Relaxed surfaces of W2SiAl4 (P2/m)

Miller indices refer to the conventional cell with roughly a = 8.9 Å, b = 3.6 Å, c = 6.4 Å, beta = 93.3°. A slab's termination, or an adsorbate's site, needn't be the most stable one. Unless it was free, the lattice is the bulk crystal's, which may come from another functional.

A (112) slab (40 Al, 10 Si and 20 W atoms), relaxed in r2SCAN:
70
Lattice="9.6206 0 0 -2.3031 9.301 0 0 0 24.1406" pbc="T T F"
Al 7.745 3.404 7.206
Al 2.93 3.402 7.301
Al 0.53 4.809 7.348
Al 0.585 7.444 7.268
Al 5.366 7.457 7.338
Al -1.78 8.671 7.328
Al 2.996 8.699 7.278
Al 5.388 2.011 7.494
Si 5.347 4.872 7.531
Si 0.607 1.958 7.626
W 2.989 6.046 7.735
W 7.715 5.968 7.733
W 2.965 0.782 7.82
W 7.891 0.804 7.786
W 6.349 3.478 9.638
W 1.447 3.435 9.669
Si -0.9 4.7 9.702
Al 1.453 6 9.699
Si 3.896 7.33 9.719
Al -0.912 7.384 9.692
Al 6.212 0.773 9.848
Al 3.916 4.698 9.771
Al 6.294 6.02 9.751
W 6.231 8.652 9.824
Al 1.403 0.785 9.923
Al 3.867 2.138 9.89
Al 8.664 2.143 9.903
W 1.536 8.669 9.87
W 0.077 5.899 11.873
W 5.005 5.935 11.917
Al 2.503 4.396 12.032
Al 7.331 4.379 12.03
Al 2.602 7.094 12.017
Al 0.066 0.462 12.124
Si 4.882 0.508 12.066
Al 0.165 3.16 12.108
Al 4.957 3.177 12.111
Si 7.406 7.048 12.075
Al 0.182 8.429 12.07
Al 4.992 8.429 12.07
W 7.283 1.621 12.223
W 2.59 1.657 12.268
Al 3.624 5.413 14.238
Al 1.265 6.771 14.218
Al -1.199 5.418 14.25
Al 6.076 6.783 14.293
W -1.172 8.188 14.27
W 3.754 8.205 14.316
Al 3.579 0.172 14.449
Si 8.392 0.226 14.422
Al 5.994 1.537 14.39
Al 1.215 1.556 14.442
Si 3.567 2.856 14.438
Al 8.371 2.858 14.37
W 1.22 4.121 14.472
W 5.939 4.079 14.502
W -0.298 6.774 16.321
W -0.322 1.51 16.405
W 4.573 1.588 16.408
W 4.397 6.752 16.354
Si 2.06 5.598 16.515
Si 6.941 2.685 16.609
Al 6.9 5.545 16.646
Al 6.922 0.099 16.803
Al 2.137 2.748 16.793
Al -0.263 4.154 16.84
Al 2.144 8.186 16.812
Al 2.082 0.113 16.872
Al 4.543 4.152 16.934
Al 6.989 8.158 16.863

A (31-1) slab (40 Al, 10 Si and 20 W atoms), relaxed in r2SCAN:
70
Lattice="7.3244 0 0 1.665 12.7398 0 0 0 23.6412" pbc="T T F"
Al 1.457 0.778 7.145
Al 5.985 7.151 7.073
Al 1.343 3.51 7.293
Al 3.578 5.424 7.444
Si 5.751 9.909 7.447
Al 3.386 10.786 7.436
Al 8.059 11.838 7.448
Al 3.857 2.513 7.487
Si 6.373 4.411 7.526
W 1.039 6.203 7.499
Al 8.377 8.91 7.467
W 6.435 1.803 7.611
W 3.654 8.07 7.636
W 5.524 12.531 7.597
W 6.592 8.43 9.481
Al 7.286 0.304 9.638
W 2.144 1.991 9.613
W 4.737 4.088 9.587
Al 2.079 4.835 9.637
Al 6.931 5.821 9.631
Si 4.458 6.697 9.619
Al 4.269 9.42 9.629
Si 4.106 12.158 9.636
Al 4.767 1.216 9.66
Al 7.131 3.051 9.657
Al 1.902 7.579 9.652
W 1.912 10.362 9.706
Al 6.589 11.216 9.678
W 4.85 10.664 11.734
Si 0.724 1.625 11.808
Al 3.012 3.454 11.765
W 7.712 4.228 11.837
Al 5.363 5.258 11.821
W 3.014 6.288 11.804
Al 5.218 8.012 11.781
Si 2.677 8.891 11.833
Al 7.5 9.804 11.777
Al 2.533 11.628 11.821
Al 3.226 0.712 11.864
Al 5.508 2.504 11.86
Al 7.714 7.062 11.876
W 7.542 12.591 11.907
W 1.49 0.153 13.935
Al 6.457 1.096 14.013
Al 1.5 2.937 13.989
Si 6.268 3.819 14.022
Al 3.796 4.694 14.01
Al 1.323 5.681 14.004
Al 3.596 7.465 13.984
W 1.257 8.524 14.028
Al 5.959 9.3 13.981
Al 3.44 10.212 14.003
Si 8.285 11.098 14.005
Al 5.803 12.039 13.964
W 5.989 6.427 14.055
W 4.135 2.086 14.16
W 7.073 2.445 16.006
W 4.292 8.712 16.031
W 6.867 10.724 16.044
W 2.363 4.312 16.142
Si 4.354 6.105 16.115
Si 4.976 0.607 16.194
Al 2.349 1.606 16.174
Al 7.148 5.092 16.197
Al 6.869 8.003 16.154
Al 4.332 11.418 16.193
Al 1.681 12.47 16.205
Al 2.059 7.005 16.348
Al 1.945 9.738 16.496
Al 4.741 3.364 16.568

A (20-1) slab (48 Al, 12 Si and 24 W atoms), relaxed in r2SCAN:
84
Lattice="7.1335 0 0 0 15.1786 0 0 0 26.0187" pbc="T T F"
Al 1.777 0.082 7.398
Al 0.004 7.556 7.361
Al 0.01 4.77 8.08
Al 3.558 4.8 8.087
Al 1.782 12.354 8.128
Al 5.35 12.38 8.097
Al 1.773 9.371 8.404
Al 5.364 9.371 8.413
Si 0.011 1.732 8.545
Si 3.555 1.736 8.557
W 3.57 14.205 8.912
W 7.13 14.194 8.911
W 1.768 6.611 8.992
W 5.366 6.606 8.994
W 1.778 3.382 9.545
W 5.355 3.394 9.523
W 3.566 11.02 9.621
W 0.003 11.03 9.66
Si 3.567 8.204 9.929
Al 5.353 0.615 9.959
Si 0 8.21 10.043
Al 1.781 0.584 10.092
Al 0.007 5.374 10.621
Al 3.559 5.358 10.614
Al 5.351 12.945 10.605
Al 1.783 12.979 10.62
Al 3.571 2.419 11.119
Al 7.128 2.411 11.113
Al 1.789 9.959 11.079
Al 5.346 9.968 11.084
Al 1.788 7.106 11.697
Al 5.347 7.106 11.695
Al 3.586 14.706 11.692
Al 7.113 14.702 11.695
Al 1.777 4.217 12.232
Al 5.357 4.221 12.228
Si 0.004 11.767 12.211
Si 3.562 11.761 12.207
W 0.003 9.022 12.606
W 3.566 9.017 12.584
W 1.779 1.484 12.718
W 5.353 1.487 12.703
W 1.787 13.343 13.315
W 5.345 13.345 13.301
W 3.569 5.807 13.413
W 7.133 5.813 13.435
Si 3.571 3.063 13.807
Si 7.129 3.068 13.811
Al 1.79 10.608 13.791
Al 5.344 10.612 13.787
Al 0.02 0.123 14.327
Al 3.546 0.128 14.323
Al 1.78 7.723 14.324
Al 5.354 7.724 14.322
Al 1.78 4.861 14.934
Al 5.356 4.87 14.94
Al 0.005 12.41 14.899
Al 3.561 12.418 14.906
Al 1.784 1.884 15.414
Al 5.349 1.851 15.399
Al 3.574 9.456 15.398
Al 7.125 9.472 15.405
Al 5.348 14.245 15.926
Si 3.567 6.62 15.975
Si 0 6.626 16.09
Al 1.786 14.215 16.06
W 3.569 3.8 16.359
W 7.133 3.809 16.398
W 1.788 11.436 16.496
W 5.345 11.447 16.473
W 1.799 8.224 17.025
W 5.335 8.218 17.026
W 0.003 0.624 17.107
W 3.563 0.635 17.108
Si 3.578 13.098 17.474
Si 7.121 13.093 17.462
Al 1.797 5.459 17.606
Al 5.339 5.458 17.615
Al 1.783 2.449 17.922
Al 5.348 2.476 17.891
Al 7.125 10.029 17.932
Al 3.577 10.059 17.938
Al 5.344 14.748 18.621
Al 3.571 7.274 18.658

A (11-1) slab (32 Al, 8 Si and 16 W atoms), relaxed in r2SCAN:
56
Lattice="7.3244 0 0 -2.1856 9.3691 0 0 0 27.0354" pbc="T T F"
Si 1.051 2.102 7.663
Al 5.612 2.847 7.892
Al 3.063 3.771 8.125
Al 1.932 8.066 8.257
W 1.843 0.019 8.736
Al 6.518 0.432 8.79
W 0.44 4.231 8.761
Al 5.34 5.362 8.78
W 4.019 1.172 9.496
W 2.897 6.002 9.595
Al 0.315 6.76 9.901
Al 1.434 2.167 10.159
Al 5.192 7.645 10.168
Si 6.336 2.921 10.396
Al 3.793 3.687 10.707
Si 2.722 8.364 10.726
Al 1.24 4.576 11.275
Al 0.148 9.2 11.303
W 7.03 0.608 11.478
W 5.947 5.198 11.525
Al 4.705 1.394 11.96
Al 3.632 6.138 12.018
W 1.269 7.037 12.529
W 2.423 2.256 12.614
Al -0.261 3.039 12.942
Al -1.371 7.676 12.868
Si 4.538 3.85 13.253
Al 3.462 8.556 13.267
Al 2.054 4.623 13.768
Si 0.977 9.33 13.782
Al 0.637 0.772 14.094
Al -0.438 5.504 14.167
W 5.278 1.555 14.421
W 4.247 6.143 14.507
Al 1.884 7.042 15.017
Al 2.996 2.417 15.075
W -0.431 7.982 15.51
W 0.671 3.203 15.558
Al 5.368 3.98 15.732
Al 4.276 8.604 15.761
Al 3.908 0.124 16.328
Si 2.794 4.816 16.31
Si 1.365 0.89 16.639
Al 6.267 1.643 16.877
Al 0.323 5.535 16.867
Al 5.2 6.42 17.135
W 2.619 7.178 17.441
W 3.682 2.638 17.539
Al 1.183 3.378 18.245
W 5.858 3.792 18.3
Al 0.175 7.818 18.255
W 5.076 8.949 18.274
Al 3.583 5.114 18.779
Al 4.638 0.04 18.911
Al 2.089 0.964 19.143
Si 6.65 1.709 19.373
